Relaxed structures from a DFT study of C on Si's site at the extrinsic stacking fault on (111) in SiC (F-43m)

They can include metastable forms and reference structures, such as a clean host or a free molecule. Learned potentials proposed many of the starting structures, and made any amorphous part.

A guest at one site (C121Si119), relaxed in r2SCAN:
240
Lattice="9.2414 -5.3355 0 0 10.671 0 0 0 25.1666" pbc="T T T"
Si 4.621 -2.658 0.001
Si 7.71 -2.673 0.001
Si 3.081 0.042 0.03
Si 1.576 2.647 0.03
Si 4.585 2.647 0.03
Si 7.693 2.663 0.001
Si 0.009 5.331 0.001
Si 6.153 5.331 0.001
Si 1.54 8.013 0.001
C 7.731 -2.676 1.885
C 4.614 -2.637 1.885
C 6.169 -0.004 1.883
C 3.081 0.193 1.95
C 1.707 2.572 1.95
C 4.454 2.572 1.95
C 7.672 2.659 1.885
C 0.023 5.314 1.885
C 3.081 5.345 1.883
C 6.139 5.314 1.885
C 9.234 5.331 1.883
C 1.548 8.034 1.885
Si 6.161 -3.557 2.51
Si 7.711 -0.894 2.509
Si 1.553 -0.84 2.516
Si 4.609 -0.84 2.516
Si 0.049 1.765 2.516
C 3.081 1.779 2.51
Si 6.113 1.765 2.516
Si 1.577 4.412 2.516
Si 4.585 4.412 2.516
Si 7.692 4.441 2.509
Si 0 7.114 2.51
Si 3.081 7.125 2.509
C 3.081 1.779 4.187
C 6.161 -3.557 4.393
C 9.24 -3.557 4.394
C 1.539 -0.89 4.394
C 4.622 -0.89 4.394
C 7.703 -0.89 4.394
C 6.162 1.778 4.394
C 1.54 4.448 4.394
C 4.621 4.448 4.394
C 7.7 4.446 4.394
C 0 7.114 4.393
C 3.081 7.116 4.394
Si 7.702 -4.446 5.018
Si 3.081 -1.777 5.019
Si 6.161 -1.778 5.018
Si 1.556 0.899 4.969
Si 4.605 0.899 4.969
Si 7.701 0.889 5.018
Si 3.081 3.539 4.969
Si 0.001 3.557 5.019
Si 6.16 3.557 5.019
Si 1.541 6.225 5.018
Si 4.62 6.225 5.018
Si 0 8.893 5.018
C 7.702 -4.445 6.904
C 3.081 -1.779 6.905
C 6.159 -1.778 6.904
C 1.556 0.898 6.873
C 4.606 0.898 6.873
C 7.7 0.891 6.904
C 3.081 3.54 6.873
C 0 3.557 6.905
C 6.162 3.557 6.905
C 1.54 6.223 6.904
C 4.622 6.223 6.904
C 0.002 8.893 6.904
Si 7.701 -2.666 7.531
Si 0.008 0.005 7.516
Si 3.081 0.003 7.52
Si 6.153 0.005 7.516
Si 9.24 0 7.531
Si 1.543 2.667 7.52
Si 4.618 2.667 7.52
Si 7.702 2.669 7.531
Si 3.081 5.326 7.516
Si 6.163 5.336 7.531
Si 1.541 8.002 7.531
Si 4.62 8.002 7.531
C 4.621 -2.669 9.418
C 7.701 -2.667 9.418
C 0.006 0.003 9.409
C 3.081 0.002 9.411
C 6.156 0.003 9.409
C 1.542 2.667 9.411
C 4.62 2.667 9.411
C 7.702 2.669 9.418
C -0.001 5.336 9.418
C 3.081 5.329 9.409
C 6.162 5.336 9.418
C 1.541 8.002 9.418
Si 1.542 -0.888 10.048
Si 4.619 -0.888 10.048
Si 7.698 -0.887 10.047
Si 0.002 1.78 10.048
Si 3.081 1.779 10.047
Si 6.16 1.78 10.048
Si 1.54 4.444 10.048
Si 4.621 4.444 10.048
Si 7.705 4.448 10.047
Si 3.081 7.11 10.047
Si 6.161 -3.557 10.051
Si 0 7.114 10.051
C 6.161 -3.557 11.945
C 1.541 -0.889 11.943
C 4.62 -0.889 11.943
C 7.699 -0.888 11.943
C 0.001 1.779 11.943
C 3.081 1.778 11.943
C 6.161 1.779 11.943
C 1.54 4.446 11.943
C 4.621 4.446 11.943
C 7.703 4.447 11.943
C 0 7.114 11.945
C 3.081 7.112 11.943
Si 4.62 -2.668 12.57
Si 7.701 -2.667 12.57
Si 0.001 0.001 12.571
Si 3.081 0 12.571
Si 6.16 0.001 12.571
Si 1.541 2.668 12.571
Si 4.621 2.668 12.571
Si 7.701 2.668 12.57
Si 0 5.335 12.57
Si 3.081 5.334 12.571
Si 6.162 5.335 12.57
Si 1.541 8.003 12.57
C 4.621 -2.668 14.459
C 7.702 -2.668 14.459
C 0.001 0 14.459
C 3.081 0 14.46
C 6.161 0 14.459
C 1.541 2.668 14.46
C 4.621 2.668 14.46
C 7.701 2.668 14.459
C 0 5.335 14.459
C 3.081 5.335 14.459
C 6.161 5.335 14.459
C 1.541 8.003 14.459
Si 7.702 -4.446 15.093
Si 3.081 -1.778 15.093
Si 6.161 -1.778 15.093
Si 1.54 0.889 15.094
Si 4.621 0.889 15.094
Si 7.701 0.889 15.093
Si 0 3.557 15.093
Si 3.081 3.557 15.094
Si 6.161 3.557 15.093
Si 1.541 6.225 15.093
Si 4.621 6.225 15.093
Si 0 8.893 15.093
C 7.701 -4.446 16.988
C 3.081 -1.778 16.988
C 6.161 -1.779 16.988
C 1.54 0.889 16.989
C 4.621 0.889 16.989
C 7.701 0.889 16.988
C 0 3.557 16.988
C 3.081 3.557 16.989
C 6.161 3.557 16.988
C 1.541 6.225 16.988
C 4.621 6.225 16.988
C 0 8.892 16.988
Si 4.621 -2.668 17.616
Si 7.702 -2.668 17.616
Si 0 0 17.617
Si 3.081 0 17.616
Si 6.162 0 17.617
Si 1.54 2.668 17.616
Si 4.621 2.668 17.616
Si 7.701 2.668 17.616
Si 0 5.335 17.616
Si 3.081 5.336 17.617
Si 6.161 5.335 17.616
Si 1.541 8.003 17.616
C 4.621 -2.667 19.505
C 7.702 -2.668 19.505
C 3.081 0 19.505
C 6.163 -0.001 19.508
C 1.54 2.668 19.505
C 4.621 2.668 19.505
C 7.701 2.668 19.505
C 0.001 5.335 19.505
C 3.081 5.338 19.508
C 6.161 5.335 19.505
C 9.24 5.335 19.508
C 1.54 8.004 19.505
Si 6.161 -3.557 20.133
Si 1.54 -0.889 20.135
Si 4.621 -0.889 20.135
Si 7.705 -0.891 20.137
Si 0 1.779 20.135
Si 3.081 1.779 20.133
Si 6.162 1.779 20.135
Si 1.54 4.447 20.135
Si 4.621 4.447 20.135
Si 7.698 4.445 20.137
Si 0 7.114 20.133
Si 3.081 7.118 20.137
C 6.161 -3.557 22.021
C 1.539 -0.889 22.025
C 4.623 -0.889 22.025
C 7.709 -0.893 22.03
C 0 1.777 22.025
C 3.081 1.779 22.022
C 6.162 1.777 22.025
C 1.542 4.448 22.025
C 4.62 4.448 22.025
C 7.694 4.442 22.03
C 0 7.114 22.021
C 3.081 7.122 22.03
Si 3.081 -1.766 22.663
Si 6.164 -1.779 22.652
Si 1.541 0.89 22.651
Si 4.621 0.89 22.651
Si 7.704 0.887 22.652
Si 0.011 3.551 22.663
Si 3.081 3.557 22.651
Si 6.151 3.551 22.663
Si 9.239 3.556 22.652
Si 1.541 6.228 22.652
Si 4.62 6.228 22.652
Si 7.699 6.223 22.652
C 6.168 -1.78 24.539
C 1.539 0.889 24.536
C 4.623 0.889 24.535
C 7.706 0.885 24.539
C 3.081 3.559 24.536
C 9.235 3.556 24.539
C 1.542 6.231 24.539
C 4.619 6.231 24.539
C 7.697 6.22 24.539
C 3.081 -1.753 24.564
C 0.022 3.545 24.564
C 6.14 3.545 24.564
Si 6.164 -0.001 25.164
Si 3.081 5.339 25.164
Si 9.239 5.334 25.164

A guest at one site (C121Si119), relaxed in r2SCAN:
240
Lattice="9.2414 -5.3355 0 0 10.671 0 0 0 25.1666" pbc="T T T"
Si 7.738 -2.703 0
Si 3.032 -0.014 0
Si 1.504 2.633 0
Si 7.714 2.717 0
Si 6.21 5.322 0
Si 1.528 8.052 0
C 0 0 1.672
C 4.622 -2.668 1.878
C 7.701 -2.666 1.878
C 3.082 -0.001 1.878
C 6.161 0 1.878
C 1.54 2.669 1.878
C 4.62 2.667 1.878
C 7.7 2.667 1.878
C 0 5.337 1.878
C 3.081 5.336 1.878
C 6.16 5.335 1.878
C 1.542 8.003 1.878
Si 6.162 -3.557 2.503
Si 1.525 -0.88 2.453
Si 4.62 -0.889 2.502
Si 7.702 -0.889 2.502
Si 0 1.761 2.453
Si 3.08 1.778 2.503
Si 6.161 1.779 2.502
Si 1.54 4.446 2.502
Si 4.621 4.446 2.502
Si 7.717 4.456 2.453
Si 0 7.116 2.503
Si 3.081 7.115 2.502
C 6.161 -3.557 4.389
C 1.525 -0.88 4.357
C 4.62 -0.888 4.388
C 7.701 -0.891 4.388
C 0 1.761 4.357
C 3.081 1.779 4.389
C 6.163 1.779 4.388
C 1.541 4.445 4.388
C 4.622 4.448 4.388
C 7.717 4.455 4.357
C 0 7.114 4.389
C 3.079 7.114 4.388
Si 7.704 -4.448 5.005
Si 3.073 -1.774 5.001
Si 6.16 -1.778 5.017
Si 1.538 0.888 5.005
Si 4.622 0.891 5.017
Si 7.702 0.888 5.017
Si 0 3.548 5.001
Si 3.082 3.557 5.017
Si 6.169 3.562 5.001
Si 1.54 6.224 5.017
Si 4.62 6.226 5.017
Si 0 8.896 5.005
C 7.702 -4.447 6.897
C 3.075 -1.775 6.895
C 6.16 -1.778 6.904
C 1.539 0.889 6.897
C 4.622 0.89 6.904
C 7.702 0.888 6.904
C 0 3.551 6.895
C 3.082 3.557 6.904
C 6.167 3.56 6.895
C 1.54 6.224 6.904
C 4.62 6.226 6.904
C 0 8.894 6.897
Si 4.617 -2.666 7.528
Si 7.701 -2.669 7.528
Si 0 0 7.528
Si 3.079 0.001 7.528
Si 6.161 0 7.532
Si 1.541 2.666 7.528
Si 4.624 2.67 7.528
Si 7.703 2.669 7.528
Si 0 5.332 7.528
Si 3.081 5.336 7.532
Si 6.162 5.337 7.528
Si 1.539 8.004 7.528
C 4.619 -2.666 9.418
C 7.701 -2.668 9.418
C 0 0 9.418
C 3.08 0.001 9.418
C 6.161 0 9.421
C 1.54 2.667 9.418
C 4.623 2.669 9.418
C 7.702 2.668 9.418
C 0 5.333 9.418
C 3.08 5.336 9.421
C 6.162 5.336 9.418
C 1.54 8.004 9.418
Si 6.16 -3.556 10.051
Si 1.54 -0.889 10.052
Si 4.62 -0.889 10.052
Si 7.701 -0.89 10.052
Si 0 1.778 10.052
Si 3.081 1.779 10.051
Si 6.162 1.779 10.052
Si 1.54 4.446 10.052
Si 4.621 4.447 10.052
Si 7.702 4.447 10.052
Si 0 7.113 10.051
Si 3.08 7.115 10.052
C 6.161 -3.557 11.947
C 1.54 -0.889 11.947
C 4.62 -0.889 11.947
C 7.701 -0.889 11.947
C 0 1.779 11.947
C 3.081 1.779 11.947
C 6.161 1.779 11.947
C 1.54 4.446 11.947
C 4.621 4.447 11.947
C 7.701 4.447 11.947
C 0 7.114 11.947
C 3.08 7.114 11.947
Si 4.62 -2.667 12.574
Si 7.701 -2.668 12.574
Si 0 0 12.574
Si 3.08 0 12.574
Si 6.161 0 12.574
Si 1.54 2.668 12.574
Si 4.621 2.668 12.574
Si 7.701 2.668 12.574
Si 0 5.335 12.574
Si 3.08 5.336 12.574
Si 6.161 5.336 12.574
Si 1.54 8.004 12.574
C 4.621 -2.668 14.463
C 7.701 -2.667 14.463
C 0 0 14.463
C 3.08 0 14.463
C 6.161 0 14.463
C 1.54 2.668 14.463
C 4.621 2.668 14.463
C 7.701 2.668 14.463
C 0 5.336 14.463
C 3.08 5.336 14.463
C 6.161 5.336 14.463
C 1.54 8.004 14.463
Si 7.701 -4.446 15.097
Si 3.081 -1.779 15.098
Si 6.161 -1.778 15.097
Si 1.54 0.89 15.097
Si 4.62 0.89 15.097
Si 7.701 0.89 15.097
Si 0 3.558 15.098
Si 3.08 3.557 15.097
Si 6.16 3.557 15.098
Si 1.54 6.225 15.097
Si 4.621 6.225 15.097
Si 0 8.893 15.097
C 7.701 -4.446 16.992
C 3.082 -1.779 16.995
C 6.161 -1.778 16.992
C 1.54 0.89 16.992
C 4.62 0.889 16.992
C 7.701 0.89 16.992
C 0 3.559 16.995
C 3.08 3.557 16.992
C 6.159 3.556 16.995
C 1.54 6.226 16.992
C 4.621 6.225 16.992
C 0 8.893 16.992
Si 4.624 -2.669 17.622
Si 7.701 -2.667 17.62
Si 0 0 17.618
Si 3.081 0 17.62
Si 6.161 0 17.618
Si 1.54 2.668 17.62
Si 4.618 2.666 17.622
Si 7.701 2.668 17.62
Si 0 5.339 17.622
Si 3.08 5.336 17.618
Si 6.161 5.336 17.62
Si 1.54 8.003 17.62
C 4.628 -2.672 19.514
C 7.703 -2.666 19.509
C 0 0 19.506
C 3.081 -0.001 19.509
C 6.161 0 19.506
C 1.539 2.669 19.509
C 4.614 2.664 19.514
C 7.7 2.669 19.509
C 0 5.344 19.514
C 3.081 5.336 19.506
C 6.161 5.334 19.509
C 1.542 8.004 19.509
Si 6.171 -3.563 20.148
Si 1.54 -0.889 20.135
Si 4.623 -0.891 20.136
Si 7.702 -0.886 20.136
Si 0 1.779 20.135
Si 3.07 1.773 20.148
Si 6.158 1.778 20.136
Si 1.54 4.45 20.136
Si 4.618 4.445 20.136
Si 7.701 4.447 20.135
Si 0 7.126 20.148
Si 3.084 7.113 20.136
C 6.182 -3.569 22.049
C 1.542 -0.89 22.02
C 4.625 -0.894 22.024
C 7.703 -0.883 22.024
C 0 1.781 22.02
C 3.059 1.766 22.049
C 6.155 1.777 22.024
C 4.616 4.442 22.024
C 7.7 4.446 22.02
C 1.539 4.453 22.024
C 0 7.139 22.049
C 3.087 7.113 22.024
Si 3.083 -1.78 22.648
Si 0 3.56 22.648
Si 6.159 3.556 22.648
Si 7.737 -4.467 22.681
Si 6.17 -1.783 22.652
Si 1.504 0.869 22.681
Si 4.612 0.884 22.652
Si 7.701 0.899 22.652
Si 3.072 3.553 22.652
Si 1.541 6.235 22.652
Si 4.629 6.22 22.652
Si 0 8.934 22.681
C 3.088 -1.783 24.534
C 6.184 -1.8 24.536
C 4.591 0.881 24.536
C 7.709 0.92 24.536
C 3.058 3.536 24.536
C 0 3.566 24.534
C 6.154 3.553 24.534
C 4.651 6.216 24.536
C 1.533 6.255 24.536
C 7.868 -4.542 24.601
C 1.374 0.793 24.601
C 0 9.085 24.601
Si 4.63 -2.673 25.16
C 0 0 25.161
Si 6.161 0 25.162
Si 4.612 2.663 25.16
Si 0 5.346 25.16
Si 3.081 5.336 25.162
